Relaxed structures from a DFT study of an interstitial N2 molecule in amorphous In-Zn oxide (In:Zn = 1:2)

They can include metastable forms and reference structures, such as a clean host or a free molecule. Learned potentials proposed many of the starting structures, and made any amorphous part.

A periodic cell (In24N2O84Zn48), relaxed in r2SCAN:
158
Lattice="12.4378 0 0 0 12.4378 0 0 0 12.4378" pbc="T T T"
In 2.271 2.283 0.03
O 12.373 1.93 0.117
Zn 4.894 7.424 0.068
O 2.082 0.161 0.223
N 12.037 4.689 0.179
In 11.501 8.278 0.189
In 12.407 12.191 0.168
O 10.295 12.107 0.429
N 0.548 4.325 0.604
O 6.484 0.893 0.709
O 4.586 10.737 0.869
Zn 8.347 1.606 1.04
O 7.674 10.068 1.048
Zn 10.156 5.479 1.224
Zn 6.369 11.507 1.398
O 3.648 3.009 1.483
Zn 5.8 2.961 1.456
O 8.396 4.69 1.457
O 9.871 7.465 1.552
Zn 2.947 11.66 1.615
Zn 6.984 5.996 1.81
O 1.657 6.08 1.803
Zn 1.792 8.045 1.765
Zn 11.702 2.439 1.952
In 3.648 5.367 1.991
O 4.48 7.479 1.998
O 12.316 8.485 2.092
Zn 4.061 9.36 2.22
O 9.968 1.668 2.295
O 12.276 11.952 2.346
O 5.608 4.787 2.366
O 2.204 9.967 2.394
Zn 10.248 12.147 2.415
O 7.379 2.455 2.625
O 11.069 4.365 2.56
In 8.524 8.982 2.608
O 1.007 2.586 2.856
Zn 0.344 10.183 2.995
O 7.22 7.435 3.104
In 9.115 3.531 3.187
Zn 11.113 7.453 3.226
O 3.036 0.363 3.259
O 6.152 12.068 3.27
Zn 1.033 0.632 3.366
In 0.683 4.833 3.374
O 9.231 10.857 3.418
In 3.168 2.548 3.605
Zn 5.431 7.766 3.799
O 2.802 4.671 3.865
Zn 6.458 1.468 3.975
O 4.736 9.589 4.084
Zn 4.47 11.654 4.056
Zn 6.032 4.582 4.285
O 9.619 8.021 4.282
O 5.139 2.809 4.438
O 12.224 6.478 4.422
O 8.032 4.88 4.517
Zn 7.331 11.338 4.588
O 11.961 9.741 4.739
Zn 8.177 6.84 4.851
O 9.915 2.701 5.023
O 5.259 6.302 5.05
O 2.56 7.743 4.958
O 0.479 0.658 5.198
Zn 0.706 8.182 5.182
O 0.254 4.011 5.329
Zn 3.294 5.989 5.296
In 9.865 9.864 5.283
Zn 9.24 0.998 5.41
Zn 11.798 2.234 5.351
O 7.678 9.685 5.35
O 7.375 0.666 5.529
O 2.824 2.121 5.76
In 3.512 9.455 5.825
Zn 12.268 11.397 5.852
O 4.177 11.654 5.939
Zn 2.425 0.208 6.015
O 10.206 11.923 5.997
Zn 8.415 3.903 6.133
O 1.736 10.678 6.078
Zn 4.657 2.941 6.357
In 11.75 5.611 6.371
In 1.646 3.51 6.842
O 6.313 4.194 6.774
O 3.407 4.723 6.826
Zn 6.008 6.155 6.849
O 7.754 7.115 6.797
O 0 7.531 6.914
O 9.954 4.874 7.172
O 12.025 2.322 7.335
In 7.34 9.241 7.315
O 9.774 9.495 7.401
Zn 7.143 0.969 7.545
O 8.406 2.584 7.562
O 5.111 1.489 7.74
O 2.681 8.592 7.655
O 5.206 9.704 7.661
O 12.131 11.491 7.912
O 0.709 5.135 8.02
O 7.677 11.53 8.012
In 4.676 11.813 7.968
Zn 11.305 8.495 8.087
In 9.873 11.633 8.085
Zn 8.815 6.177 8.187
Zn 1.393 7.071 8.232
In 1.596 10.361 8.178
In 10.332 3.025 8.298
O 2.557 12.284 8.328
In 0.429 0.909 8.618
Zn 3.817 5.42 8.602
O 5.342 6.745 8.586
O 1.849 2.518 8.742
In 6.67 3.595 8.742
Zn 3.723 2.158 9.089
O 10.237 7.132 9.105
In 4.132 8.425 9.119
O 10.314 1.085 9.258
O 0.342 9.099 9.329
O 4.669 3.881 9.426
O 7.494 8.857 9.421
O 7.685 5.238 9.628
O 2.693 6.678 9.633
O 7.035 1.77 9.657
Zn 0.899 4.014 9.662
Zn 9.409 8.786 9.733
Zn 7.027 10.805 9.755
O 11.349 3.877 10.005
O 9.983 10.681 9.964
Zn 6.61 7.103 10.118
Zn 11.88 10.712 10.145
O 5.246 11.624 10.062
O 2.868 10.229 10.205
Zn 8.737 1.107 10.387
Zn 11.017 5.883 10.4
O 0.545 12.356 10.448
Zn 2.579 12.207 10.62
O 3.725 1.435 10.94
O 5.171 8.498 10.937
Zn 1.492 9.175 11.112
O 7.742 12.012 11.088
In 5.848 1.017 11.194
O 2.115 4.04 11.187
Zn 4.504 4.188 11.315
Zn 10.964 2.574 11.427
O 12.435 6.851 11.393
Zn 4.505 10.285 11.431
In 2.039 6.213 11.633
In 7.952 4.43 11.73
O 9.664 8.762 11.697
O 9.075 2.518 11.81
O 9.636 5.727 11.755
O 6.134 3.358 11.957
O 12.405 10.097 12.007
In 9.06 10.753 12.024
O 6.866 6.564 12.178
O 3.985 5.688 12.326
Zn 8.588 7.342 12.316
O 2.471 8.139 12.362

A periodic cell (In24N2O84Zn48), relaxed in HSE06:
158
Lattice="12.4378 0 0 0 12.4378 0 0 0 12.4378" pbc="T T T"
In 2.261 2.292 0.019
O 12.369 1.926 0.104
Zn 4.897 7.395 0.059
O 2.081 0.177 0.236
N 12.054 4.693 0.196
In 11.519 8.287 0.177
In 12.417 12.191 0.167
O 10.321 12.068 0.421
N 0.56 4.319 0.597
O 6.491 0.888 0.696
O 4.577 10.744 0.875
Zn 8.335 1.632 1.033
O 7.697 10.087 1.054
Zn 10.133 5.479 1.236
Zn 6.364 11.509 1.405
O 3.621 3.007 1.481
Zn 5.796 2.991 1.46
O 8.379 4.682 1.458
O 9.867 7.463 1.552
Zn 2.936 11.662 1.631
Zn 6.971 5.995 1.802
Zn 1.772 8.015 1.772
Zn 11.684 2.441 1.928
O 1.634 6.059 1.863
In 3.614 5.357 1.981
O 4.462 7.468 1.988
O 12.298 8.476 2.083
Zn 4.048 9.348 2.185
O 9.949 1.658 2.287
O 12.282 11.955 2.341
O 5.576 4.806 2.362
O 2.198 9.955 2.406
Zn 10.248 12.138 2.399
O 7.369 2.469 2.625
O 11.057 4.348 2.553
In 8.524 8.988 2.597
O 0.981 2.59 2.874
Zn 0.328 10.177 2.977
O 7.216 7.449 3.09
In 9.113 3.522 3.187
Zn 11.084 7.448 3.217
O 3.033 0.361 3.28
O 6.144 12.058 3.286
Zn 1.022 0.643 3.375
In 0.667 4.819 3.394
O 9.214 10.863 3.426
In 3.16 2.545 3.604
Zn 5.423 7.754 3.776
O 2.794 4.648 3.861
Zn 6.462 1.466 3.968
O 4.687 9.564 4.069
Zn 4.477 11.647 4.085
Zn 6.03 4.581 4.27
O 9.593 8.047 4.265
O 5.133 2.806 4.427
O 12.14 6.432 4.432
O 8.033 4.873 4.515
Zn 7.358 11.353 4.592
O 11.927 9.735 4.72
Zn 8.176 6.841 4.837
O 2.466 7.692 4.924
O 9.918 2.697 5.019
O 5.255 6.304 5.048
O 0.476 0.662 5.207
Zn 0.608 8.135 5.153
Zn 3.298 5.97 5.272
In 9.849 9.871 5.283
Zn 9.243 1.002 5.439
Zn 11.807 2.248 5.375
O 0.279 4.013 5.356
O 7.677 9.709 5.395
O 7.38 0.682 5.525
In 3.339 9.446 5.676
O 2.832 2.119 5.756
Zn 12.229 11.408 5.851
Zn 2.41 0.207 6.015
O 4.122 11.555 5.96
O 10.204 11.921 6.019
Zn 8.436 3.899 6.137
O 1.661 10.674 6.066
Zn 4.672 2.935 6.348
In 11.765 5.585 6.403
In 1.681 3.515 6.841
O 6.33 4.185 6.789
O 3.424 4.725 6.823
Zn 6.034 6.151 6.836
O 7.774 7.113 6.796
O 0.007 7.508 6.919
O 9.972 4.864 7.187
O 12.017 2.312 7.36
In 7.409 9.235 7.351
O 9.79 9.496 7.394
Zn 7.145 0.973 7.551
O 8.42 2.583 7.582
O 2.778 8.659 7.602
O 5.102 1.456 7.729
O 5.385 9.815 7.902
O 12.134 11.502 7.935
O 0.746 5.136 8.011
O 7.751 11.579 8.04
In 4.648 11.81 7.98
Zn 11.316 8.489 8.081
In 9.898 11.633 8.112
Zn 8.835 6.179 8.193
Zn 1.424 7.103 8.208
In 1.612 10.364 8.162
In 10.335 3.017 8.315
O 2.541 12.279 8.294
In 0.452 0.906 8.614
Zn 3.847 5.439 8.59
O 5.363 6.764 8.569
O 1.862 2.511 8.719
In 6.683 3.61 8.751
Zn 3.738 2.174 9.094
O 10.256 7.136 9.11
In 4.19 8.46 9.094
O 10.322 1.113 9.322
O 0.383 9.097 9.295
O 4.684 3.895 9.423
O 7.544 8.835 9.45
Zn 0.891 3.996 9.642
O 7.697 5.231 9.633
O 2.72 6.724 9.596
O 7 1.794 9.67
Zn 6.965 10.802 9.706
Zn 9.442 8.785 9.767
O 11.351 3.877 10.001
O 10.029 10.669 9.97
Zn 6.623 7.115 10.118
Zn 11.922 10.715 10.136
O 5.212 11.681 10.107
O 2.877 10.249 10.202
Zn 8.693 1.099 10.379
Zn 11.017 5.877 10.411
O 0.565 12.377 10.449
Zn 2.587 12.218 10.637
O 5.16 8.497 10.943
O 3.716 1.47 10.95
Zn 1.525 9.188 11.112
O 7.734 11.98 11.061
In 5.836 1.023 11.204
O 2.102 4.05 11.17
Zn 4.508 4.179 11.317
Zn 10.955 2.5 11.364
O 0.002 6.852 11.393
Zn 4.52 10.287 11.432
In 2.046 6.221 11.569
In 7.963 4.425 11.733
O 9.682 8.775 11.726
O 9.065 2.516 11.799
O 9.633 5.718 11.76
O 6.142 3.379 11.971
O 12.436 10.097 11.997
In 9.058 10.759 12.005
O 6.872 6.577 12.178
O 3.955 5.678 12.32
Zn 8.607 7.338 12.319
O 2.445 8.11 12.368
